Relaxed surfaces of CaZrN2 (R-3m)

Miller indices refer to the conventional cell with roughly a = 3.3 Å, c = 16.6 Å. A slab's termination, or an adsorbate's site, needn't be the most stable one. Unless it was free, the lattice is the bulk crystal's, which may come from another functional.

A (10-14) slab (7 Ca, 14 N and 7 Zr atoms), relaxed in r2SCAN:
28
Lattice="3.3104 0 0 0 6.7769 0 0 0 29.4459" pbc="T T F"
Ca 1.655 1.913 7.514
N 0 3.827 7.62
N 0 0.076 7.783
Zr 1.655 5.261 7.779
N 1.655 5.384 9.868
Zr 0 0.215 9.956
Ca 0 3.52 10.001
N 1.655 1.682 10.09
N 0 0.243 12.249
Ca 1.655 5.166 12.344
Zr 1.655 1.766 12.371
N 0 3.304 12.473
N 1.655 1.856 14.611
Ca 0 0 14.723
Zr 0 3.388 14.723
N 1.655 4.921 14.835
N 0 3.473 16.973
Ca 1.655 1.611 17.102
Zr 1.655 5.011 17.075
N 0 6.534 17.197
Ca 0 3.257 19.445
N 1.655 5.095 19.355
Zr 0 6.562 19.49
N 1.655 1.393 19.578
Zr 1.655 1.516 21.667
N 0 6.701 21.663
N 0 2.95 21.826
Ca 1.655 4.864 21.932
